Relaxed point defects in Mo2SeS3 (P63/mmc)

Each is one defect in a periodic cell, named by the atoms that it adds and removes. Nearby atoms may have rearranged, and its site needn't be the most stable one. Unless it was free, the lattice is the bulk crystal's, which may come from another functional.

One Mo vacancy (Mo55S84Se28, charge -4), relaxed in r2SCAN+rVV10:
167
Lattice="-6.4084 0 12.6381 -9.6126 -5.5498 -12.6381 -3.2042 -16.6495 0" pbc="T T T"
Se -12.819 -18.462 -11.103
S -11.223 -15.658 -11.032
S -11.21 -10.123 -11.027
S -9.617 -7.316 -11.013
Mo -11.22 -17.478 -9.477
Mo -9.622 -14.778 -9.48
Mo -12.815 -14.729 -9.479
Mo -11.236 -11.958 -9.48
Mo -9.611 -9.192 -9.48
Mo -11.26 -6.431 -9.479
Mo -7.975 -6.431 -9.485
S -14.522 -21.286 -7.952
S -9.668 -18.515 -7.955
S -7.934 -4.628 -7.971
S -11.222 -15.656 -7.926
S -12.812 -12.892 -7.926
S -11.21 -10.122 -7.933
S -8.011 -10.134 -7.934
S -9.615 -7.314 -7.949
Se -12.82 -18.439 -7.828
Se -9.613 -12.904 -7.797
Se -16.026 -20.341 -4.858
Se -12.82 -14.792 -4.856
Se -9.615 -9.239 -4.853
Se -6.413 -3.691 -4.866
Se -6.407 -14.789 -4.841
S -12.823 -20.338 -4.721
S -14.422 -17.566 -4.721
S -11.22 -17.565 -4.723
S -8.011 -17.563 -4.71
S -9.611 -14.789 -4.71
S -14.422 -12.014 -4.708
S -11.215 -12.015 -4.71
S -8.009 -12.017 -4.706
S -12.82 -9.238 -4.709
S -6.409 -9.243 -4.708
S -11.222 -6.463 -4.718
S -8.012 -6.464 -4.722
S -4.808 -6.465 -4.714
Mo -16.023 -18.463 -3.161
Mo -12.82 -18.488 -3.17
Mo -9.618 -18.462 -3.166
Mo -14.446 -15.733 -3.165
Mo -11.193 -15.731 -3.166
Mo -8.035 -15.728 -3.157
Mo -12.818 -12.912 -3.162
Mo -9.614 -12.94 -3.159
Mo -6.407 -12.913 -3.153
Mo -14.397 -10.178 -3.158
Mo -11.241 -10.178 -3.162
Mo -7.989 -10.179 -3.16
Mo -4.832 -10.183 -3.154
Mo -12.82 -7.388 -3.161
Mo -9.616 -7.359 -3.167
Mo -6.412 -7.389 -3.165
Mo -11.197 -4.628 -3.168
Mo -8.037 -4.629 -3.173
Mo -4.787 -4.628 -3.166
Mo -3.206 -1.839 -3.158
S -14.419 -17.567 -1.614
S -11.22 -17.566 -1.618
S -8.016 -17.566 -1.611
S -16.02 -14.792 -1.611
S -9.617 -14.79 -1.612
S -14.42 -12.015 -1.611
S -11.216 -12.014 -1.612
S -8.013 -12.014 -1.607
S -4.804 -12.016 -1.596
S -12.818 -9.238 -1.612
S -6.413 -9.237 -1.612
S -14.417 -6.462 -1.603
S -11.217 -6.461 -1.615
S -8.014 -6.461 -1.619
S -4.812 -6.463 -1.615
S -9.615 -3.688 -1.622
S -3.209 -3.69 -1.612
S -1.606 -0.914 -1.601
Se -16.021 -20.341 -1.463
Se -12.819 -14.793 -1.477
Se -6.41 -14.792 -1.456
Se -9.615 -9.236 -1.476
Se -3.205 -9.241 -1.465
Se -6.415 -3.69 -1.481
Se -12.856 -18.501 1.476
Se -9.602 -12.954 1.479
Se -16.021 -12.905 1.475
Se -12.782 -7.408 1.475
Se -6.399 -7.381 1.469
Se -3.247 -1.845 1.475
S -17.528 -21.292 1.617
S -16.077 -18.511 1.632
S -9.66 -18.504 1.605
S -14.448 -15.715 1.611
S -11.259 -15.725 1.609
S -8.081 -15.745 1.605
S -4.906 -15.734 1.636
S -6.362 -12.97 1.636
S -12.823 -12.934 1.614
S -11.194 -10.179 1.61
S -7.988 -10.184 1.61
S -14.419 -10.134 1.612
S -4.797 -10.117 1.609
S -9.581 -7.418 1.605
S -3.199 -7.344 1.605
S -11.165 -4.651 1.602
S -8.005 -4.628 1.604
S -4.819 -4.606 1.606
Mo -15.968 -20.401 3.154
Mo -14.48 -17.558 3.158
Mo -11.231 -17.561 3.158
Mo -8.096 -17.571 3.158
Mo -6.476 -14.857 3.16
Mo -12.846 -14.79 3.158
Mo -9.659 -14.839 3.158
Mo -14.395 -11.973 3.158
Mo -11.231 -12.01 3.159
Mo -7.964 -12.019 3.159
Mo -4.804 -11.934 3.163
Mo -12.79 -9.282 3.158
Mo -9.588 -9.259 3.158
Mo -6.402 -9.244 3.158
Mo -11.144 -6.479 3.157
Mo -8.021 -6.458 3.158
Mo -4.785 -6.431 3.158
Mo -9.594 -3.738 3.158
Mo -6.425 -3.696 3.158
Mo -3.227 -3.717 3.158
S -14.448 -15.715 4.705
S -11.259 -15.725 4.707
S -8.082 -15.746 4.713
S -6.365 -12.97 4.685
S -12.823 -12.934 4.702
S -11.194 -10.179 4.707
S -7.988 -10.183 4.707
S -4.798 -10.114 4.711
S -9.582 -7.417 4.711
S -11.169 -4.649 4.71
S -8.006 -4.628 4.712
S -4.819 -4.606 4.71
S -6.456 -1.855 4.711
Se -12.856 -18.501 4.84
Se -9.603 -12.954 4.838
Se -12.785 -7.405 4.838
Se -6.4 -7.381 4.847
Se -3.248 -1.846 4.842
Se -9.615 -9.244 7.795
Se -6.411 -3.686 7.794
S -11.216 -17.56 7.935
S -9.615 -14.787 7.939
S -11.214 -12.017 7.936
S -8.015 -12.017 7.932
S -6.414 -9.241 7.93
S -8.012 -6.465 7.931
S -9.613 -3.686 7.93
S -4.809 -0.911 7.931
Mo -11.194 -15.727 9.489
Mo -8.034 -15.727 9.485
Mo -9.614 -12.939 9.488
Mo -7.988 -10.183 9.483
Mo -9.615 -7.362 9.479
Mo -6.411 -7.391 9.479
Mo -8.037 -4.629 9.48
Mo -6.41 -1.809 9.484
S -9.612 -14.788 11.038
S -8.012 -12.017 11.038
S -8.013 -6.465 11.028
Se -6.411 -3.687 11.171

One Se vacancy (Mo56S84Se27, charge -2, atomic moments summing to 1.8 μB), relaxed in r2SCAN+rVV10:
167
Lattice="-6.4084 0 12.6381 -9.6126 -5.5498 -12.6381 -3.2042 -16.6495 0" pbc="T T T"
S -11.228 -10.161 -11.058
S -9.625 -7.368 -11.052
S -11.28 -15.803 -11.025
Mo -12.828 -14.804 -9.483
Mo -9.645 -14.836 -9.501
Mo -11.254 -11.997 -9.509
Mo -9.625 -9.232 -9.513
Mo -11.2 -6.43 -9.501
Mo -8.047 -6.434 -9.5
Mo -12.831 -20.336 -9.407
Mo -11.237 -17.575 -9.407
S -12.827 -12.937 -7.955
S -11.225 -10.157 -7.966
S -8.025 -10.166 -7.97
S -9.625 -7.382 -7.965
S -14.44 -21.27 -7.921
S -9.623 -18.501 -7.92
S -11.229 -15.714 -7.922
S -8.018 -4.624 -7.92
Se -9.628 -12.947 -7.833
Se -12.829 -18.496 -7.719
Se -16.025 -20.347 -4.853
Se -12.819 -14.801 -4.857
Se -6.409 -14.799 -4.856
Se -9.614 -9.248 -4.86
Se -6.411 -3.699 -4.858
S -12.82 -20.349 -4.716
S -14.423 -17.574 -4.716
S -11.217 -17.574 -4.717
S -8.011 -17.574 -4.72
S -9.613 -14.8 -4.719
S -14.421 -12.026 -4.72
S -11.215 -12.026 -4.721
S -8.01 -12.026 -4.719
S -6.408 -9.25 -4.719
S -12.818 -9.248 -4.721
S -11.218 -6.472 -4.719
S -8.011 -6.475 -4.722
S -4.808 -6.476 -4.72
Mo -16.025 -18.471 -3.165
Mo -12.82 -18.499 -3.169
Mo -9.614 -18.471 -3.17
Mo -14.446 -15.739 -3.168
Mo -11.192 -15.738 -3.17
Mo -8.035 -15.739 -3.169
Mo -9.613 -12.95 -3.172
Mo -12.818 -12.922 -3.171
Mo -6.408 -12.923 -3.169
Mo -14.397 -10.189 -3.173
Mo -11.24 -10.189 -3.174
Mo -7.988 -10.189 -3.172
Mo -4.83 -10.19 -3.169
Mo -12.82 -7.4 -3.172
Mo -9.614 -7.371 -3.172
Mo -6.41 -7.4 -3.171
Mo -11.194 -4.638 -3.167
Mo -8.038 -4.64 -3.171
Mo -4.784 -4.639 -3.172
Mo -3.206 -1.849 -3.171
S -14.421 -17.574 -1.618
S -11.216 -17.574 -1.62
S -8.011 -17.574 -1.621
S -16.024 -14.799 -1.621
S -9.613 -14.798 -1.622
S -14.421 -12.024 -1.624
S -11.215 -12.024 -1.624
S -8.011 -12.024 -1.623
S -4.803 -12.027 -1.618
S -6.41 -9.25 -1.623
S -12.818 -9.249 -1.625
S -14.421 -6.475 -1.621
S -11.217 -6.476 -1.622
S -8.012 -6.476 -1.622
S -4.808 -6.475 -1.623
S -9.614 -3.699 -1.62
S -3.205 -3.699 -1.624
S -1.603 -0.924 -1.622
Se -16.025 -20.348 -1.477
Se -12.819 -14.799 -1.483
Se -6.409 -14.798 -1.479
Se -3.207 -9.25 -1.479
Se -9.614 -9.249 -1.487
Se -6.41 -3.7 -1.486
Se -12.853 -18.504 1.448
Se -16.049 -12.959 1.447
Se -9.606 -12.951 1.448
Se -12.833 -7.377 1.447
Se -6.403 -7.413 1.449
Se -3.212 -1.821 1.448
S -17.681 -21.186 1.615
S -16.132 -18.5 1.615
S -9.632 -18.494 1.581
S -14.455 -15.735 1.586
S -11.236 -15.725 1.58
S -8.013 -15.71 1.595
S -4.776 -15.632 1.613
S -12.833 -12.95 1.578
S -6.325 -12.948 1.614
S -4.766 -10.254 1.614
S -14.434 -10.165 1.578
S -11.221 -10.172 1.579
S -8 -10.184 1.587
S -9.617 -7.4 1.582
S -3.216 -7.41 1.595
S -11.242 -4.615 1.596
S -8.022 -4.626 1.582
S -4.816 -4.616 1.581
Mo -14.479 -17.568 3.138
Mo -11.214 -17.561 3.127
Mo -8.056 -17.553 3.131
Mo -12.842 -14.8 3.126
Mo -9.633 -14.829 3.13
Mo -14.412 -12.005 3.122
Mo -11.251 -12.01 3.123
Mo -7.978 -12.016 3.137
Mo -12.828 -9.27 3.123
Mo -9.615 -9.252 3.126
Mo -6.4 -9.289 3.139
Mo -11.195 -6.458 3.131
Mo -8.037 -6.463 3.128
Mo -4.788 -6.45 3.131
Mo -9.625 -3.732 3.132
Mo -6.422 -3.695 3.127
Mo -3.216 -3.71 3.127
Mo -16.042 -20.341 3.156
Mo -6.415 -14.789 3.155
Mo -4.81 -12.025 3.231
S -14.445 -15.727 4.673
S -11.241 -15.724 4.674
S -8.033 -15.721 4.683
S -12.835 -12.948 4.668
S -6.426 -12.95 4.717
S -11.224 -10.172 4.669
S -8.012 -10.178 4.674
S -4.815 -10.166 4.718
S -9.616 -7.404 4.674
S -11.222 -4.627 4.686
S -8.018 -4.627 4.675
S -4.817 -4.612 4.675
S -6.43 -1.846 4.675
Se -12.84 -18.499 4.81
Se -9.623 -12.947 4.807
Se -12.83 -7.393 4.808
Se -6.411 -7.403 4.81
Se -3.215 -1.834 4.808
Se -9.614 -9.252 7.782
Se -6.41 -3.699 7.778
S -11.217 -17.572 7.919
S -9.614 -14.799 7.921
S -11.216 -12.024 7.919
S -8.012 -12.024 7.921
S -6.411 -9.251 7.92
S -8.012 -6.477 7.917
S -9.615 -3.698 7.918
S -4.808 -0.922 7.919
Mo -11.193 -15.736 9.469
Mo -8.038 -15.737 9.472
Mo -9.615 -12.95 9.465
Mo -7.99 -10.189 9.47
Mo -9.614 -7.373 9.467
Mo -6.411 -7.401 9.467
Mo -8.036 -4.64 9.465
Mo -6.41 -1.822 9.466
S -9.615 -14.793 11.021
S -8.018 -12.026 11.021
S -8.012 -6.475 11.015
Se -6.41 -3.699 11.152

One Mo vacancy (Mo55S84Se28, charge -3, atomic moments summing to 0.8 μB), relaxed in r2SCAN+rVV10:
167
Lattice="-6.4084 0 12.6381 -9.6126 -5.5498 -12.6381 -3.2042 -16.6495 0" pbc="T T T"
Se -12.83 -18.471 -11.113
S -11.224 -15.68 -11.024
S -11.21 -10.127 -11.026
S -9.619 -7.319 -11.012
Mo -11.195 -17.512 -9.474
Mo -9.626 -14.786 -9.479
Mo -12.82 -14.736 -9.478
Mo -11.238 -11.963 -9.479
Mo -9.609 -9.195 -9.48
Mo -11.258 -6.439 -9.48
Mo -7.98 -6.407 -9.482
S -7.968 -4.614 -7.963
S -14.542 -21.297 -7.941
S -9.649 -18.501 -7.937
S -11.224 -15.676 -7.93
S -12.813 -12.898 -7.927
S -11.21 -10.126 -7.933
S -8.012 -10.138 -7.933
S -9.618 -7.318 -7.948
Se -12.831 -18.445 -7.813
Se -9.616 -12.911 -7.795
Se -16.029 -20.341 -4.855
Se -12.822 -14.792 -4.851
Se -6.416 -3.692 -4.861
Se -6.411 -14.79 -4.842
Se -9.617 -9.239 -4.849
S -12.825 -20.339 -4.718
S -14.424 -17.567 -4.717
S -11.222 -17.566 -4.719
S -8.014 -17.565 -4.708
S -9.615 -14.79 -4.708
S -14.424 -12.015 -4.706
S -11.218 -12.016 -4.708
S -8.013 -12.017 -4.706
S -12.822 -9.239 -4.707
S -6.411 -9.243 -4.707
S -11.223 -6.464 -4.715
S -8.015 -6.465 -4.718
S -4.811 -6.466 -4.712
Mo -16.026 -18.464 -3.16
Mo -12.823 -18.489 -3.168
Mo -9.62 -18.463 -3.164
Mo -14.448 -15.733 -3.163
Mo -11.195 -15.732 -3.164
Mo -8.038 -15.729 -3.157
Mo -12.821 -12.913 -3.16
Mo -9.616 -12.941 -3.158
Mo -6.411 -12.914 -3.154
Mo -14.399 -10.179 -3.157
Mo -11.244 -10.18 -3.16
Mo -7.991 -10.18 -3.159
Mo -4.835 -10.183 -3.155
Mo -12.822 -7.39 -3.159
Mo -9.618 -7.36 -3.164
Mo -6.414 -7.39 -3.163
Mo -11.199 -4.629 -3.166
Mo -8.041 -4.63 -3.17
Mo -4.789 -4.629 -3.164
Mo -3.209 -1.84 -3.157
S -14.422 -17.568 -1.613
S -11.222 -17.567 -1.616
S -8.018 -17.566 -1.611
S -16.023 -14.792 -1.61
S -9.619 -14.791 -1.611
S -14.423 -12.016 -1.61
S -11.218 -12.016 -1.611
S -8.014 -12.016 -1.608
S -4.807 -12.017 -1.599
S -12.82 -9.239 -1.61
S -6.415 -9.238 -1.611
S -14.421 -6.464 -1.604
S -11.219 -6.462 -1.614
S -8.016 -6.463 -1.617
S -4.814 -6.465 -1.614
S -9.618 -3.689 -1.62
S -3.211 -3.691 -1.612
S -1.609 -0.915 -1.603
Se -16.025 -20.341 -1.465
Se -12.822 -14.793 -1.475
Se -6.413 -14.792 -1.459
Se -9.618 -9.238 -1.475
Se -3.208 -9.242 -1.467
Se -6.417 -3.691 -1.479
Se -12.85 -18.5 1.474
Se -16.024 -12.912 1.475
Se -9.599 -12.949 1.479
Se -12.794 -7.403 1.477
Se -6.407 -7.381 1.47
Se -3.248 -1.852 1.476
S -17.568 -21.273 1.624
S -16.06 -18.499 1.62
S -9.662 -18.508 1.605
S -8.093 -15.753 1.603
S -4.932 -15.751 1.615
S -14.447 -15.714 1.613
S -11.26 -15.722 1.61
S -6.349 -12.982 1.644
S -12.824 -12.935 1.614
S -11.2 -10.177 1.611
S -7.992 -10.185 1.611
S -14.421 -10.139 1.612
S -4.799 -10.113 1.608
S -9.595 -7.412 1.607
S -3.2 -7.349 1.607
S -11.189 -4.636 1.61
S -8.016 -4.627 1.605
S -4.823 -4.611 1.606
Mo -15.998 -20.367 3.157
Mo -14.472 -17.557 3.16
Mo -11.23 -17.561 3.159
Mo -8.098 -17.576 3.158
Mo -6.478 -14.886 3.158
Mo -12.847 -14.789 3.159
Mo -9.661 -14.832 3.158
Mo -14.399 -11.979 3.159
Mo -11.233 -12.008 3.159
Mo -7.96 -12.019 3.159
Mo -4.769 -11.93 3.163
Mo -12.798 -9.28 3.159
Mo -9.594 -9.257 3.159
Mo -6.408 -9.247 3.159
Mo -11.161 -6.472 3.158
Mo -8.031 -6.457 3.158
Mo -4.788 -6.435 3.158
Mo -9.604 -3.732 3.158
Mo -6.43 -3.7 3.158
Mo -3.228 -3.723 3.159
S -8.093 -15.752 4.713
S -14.447 -15.713 4.706
S -11.26 -15.722 4.707
S -6.351 -12.983 4.676
S -12.824 -12.935 4.703
S -11.199 -10.176 4.707
S -7.992 -10.184 4.707
S -4.801 -10.11 4.712
S -9.595 -7.412 4.71
S -11.19 -4.636 4.706
S -8.016 -4.627 4.712
S -4.823 -4.61 4.711
S -6.457 -1.858 4.712
Se -12.849 -18.5 4.843
Se -9.599 -12.949 4.839
Se -12.795 -7.401 4.839
Se -6.408 -7.381 4.846
Se -3.248 -1.851 4.841
Se -9.617 -9.244 7.795
Se -6.413 -3.688 7.796
S -11.219 -17.562 7.935
S -9.618 -14.789 7.938
S -11.217 -12.017 7.935
S -8.016 -12.018 7.932
S -6.416 -9.242 7.931
S -8.015 -6.466 7.931
S -9.616 -3.688 7.93
S -4.812 -0.913 7.933
Mo -11.196 -15.729 9.488
Mo -8.038 -15.728 9.484
Mo -9.617 -12.94 9.486
Mo -7.99 -10.183 9.483
Mo -9.618 -7.364 9.479
Mo -6.413 -7.392 9.48
Mo -8.04 -4.63 9.481
Mo -6.413 -1.81 9.483
S -9.616 -14.789 11.036
S -8.015 -12.018 11.036
S -8.015 -6.466 11.028
Se -6.413 -3.688 11.17
